Relaxed crystal structures

LiNiGaAl (F-43m), relaxed in r2SCAN:
{"group": "F-43m", "cell": {"a": 5.828}, "sites": [["Ni", "4a", 0, 0, 0], ["Li", "4b", 0.5, 0.5, 0.5], ["Ga", "4c", 0.25, 0.25, 0.25], ["Al", "4d", 0.75, 0.75, 0.75]]}

Li2ZnGa (F-43m), relaxed in r2SCAN:
{"group": "F-43m", "cell": {"a": 6.107}, "sites": [["Zn", "4a", 0, 0, 0], ["Li", "4b", 0.5, 0.5, 0.5], ["Ga", "4c", 0.25, 0.25, 0.25], ["Li", "4d", 0.75, 0.75, 0.75]]}

LiMgCuGa (F-43m), relaxed in r2SCAN:
{"group": "F-43m", "cell": {"a": 6.119}, "sites": [["Cu", "4a", 0, 0, 0], ["Li", "4b", 0.5, 0.5, 0.5], ["Ga", "4c", 0.25, 0.25, 0.25], ["Mg", "4d", 0.75, 0.75, 0.75]]}

LiMgCuGa (F-43m), relaxed in PBEsol:
{"group": "F-43m", "cell": {"a": 6.099}, "sites": [["Cu", "4a", 0, 0, 0], ["Li", "4b", 0.5, 0.5, 0.5], ["Ga", "4c", 0.25, 0.25, 0.25], ["Mg", "4d", 0.75, 0.75, 0.75]]}

Li2CuSi (F-43m), relaxed in r2SCAN:
{"group": "F-43m", "cell": {"a": 5.804}, "sites": [["Cu", "4a", 0, 0, 0], ["Li", "4b", 0.5, 0.5, 0.5], ["Si", "4c", 0.25, 0.25, 0.25], ["Li", "4d", 0.75, 0.75, 0.75]]}

Li3MgCu2GaSi (P-4m2), relaxed in r2SCAN:
{"group": "P-4m2", "cell": {"a": 4.202, "c": 6.028}, "sites": [["Ga", "1a", 0, 0, 0], ["Mg", "1b", 0.5, 0.5, 0], ["Si", "1c", 0.5, 0.5, 0.5], ["Li", "1d", 0, 0, 0.5], ["Cu", "2g", 0, 0.5, 0.2694], ["Li", "2g", 0, 0.5, 0.7265]]}

LiScNiGa (F-43m), relaxed in r2SCAN:
{"group": "F-43m", "cell": {"a": 6.095}, "sites": [["Ni", "4a", 0, 0, 0], ["Li", "4b", 0.5, 0.5, 0.5], ["Ga", "4c", 0.25, 0.25, 0.25], ["Sc", "4d", 0.75, 0.75, 0.75]]}

Li4Zn2GaAl (P-4m2), relaxed in r2SCAN:
{"group": "P-4m2", "cell": {"a": 4.343, "c": 6.147}, "sites": [["Ga", "1a", 0, 0, 0], ["Li", "1b", 0.5, 0.5, 0], ["Al", "1c", 0.5, 0.5, 0.5], ["Li", "1d", 0, 0, 0.5], ["Zn", "2g", 0, 0.5, 0.2484], ["Li", "2g", 0, 0.5, 0.7601]]}

Mg2NiGa (F-43m), relaxed in r2SCAN:
{"group": "F-43m", "cell": {"a": 6.232}, "sites": [["Ni", "4a", 0, 0, 0], ["Mg", "4b", 0.5, 0.5, 0.5], ["Ga", "4c", 0.25, 0.25, 0.25], ["Mg", "4d", 0.75, 0.75, 0.75]]}

Mg2NiGa (P63/mmc), relaxed in r2SCAN:
{"group": "P6_3/mmc", "cell": {"a": 4.202, "c": 8.63}, "sites": [["Mg", "4f", "1/3", "2/3", 0.5859], ["Ni", "2c", "1/3", "2/3", 0.25], ["Ga", "2b", 0, 0, 0.25]]}

Mg2NiGa (P63/mmc), no spin, relaxed in r2SCAN:
{"group": "P6_3/mmc", "cell": {"a": 4.197, "c": 8.655}, "sites": [["Mg", "4f", "1/3", "2/3", 0.586], ["Ni", "2c", "1/3", "2/3", 0.25], ["Ga", "2b", 0, 0, 0.25]]}

LiMgCuGa (P63mc), relaxed in r2SCAN:
{"group": "P6_3mc", "cell": {"a": 4.195, "c": 8.384}, "sites": [["Cu", "2b", "1/3", "2/3", 0.25], ["Ga", "2a", 0, 0, 0.2692], ["Mg", "2b", "1/3", "2/3", 0.5773], ["Li", "2b", "1/3", "2/3", 0.9071]]}

LiMgCuGa (F-43m), relaxed in r2SCAN:
{"group": "F-43m", "cell": {"a": 6.255}, "sites": [["Cu", "4a", 0, 0, 0], ["Ga", "4b", 0.5, 0.5, 0.5], ["Li", "4c", 0.25, 0.25, 0.25], ["Mg", "4d", 0.75, 0.75, 0.75]]}
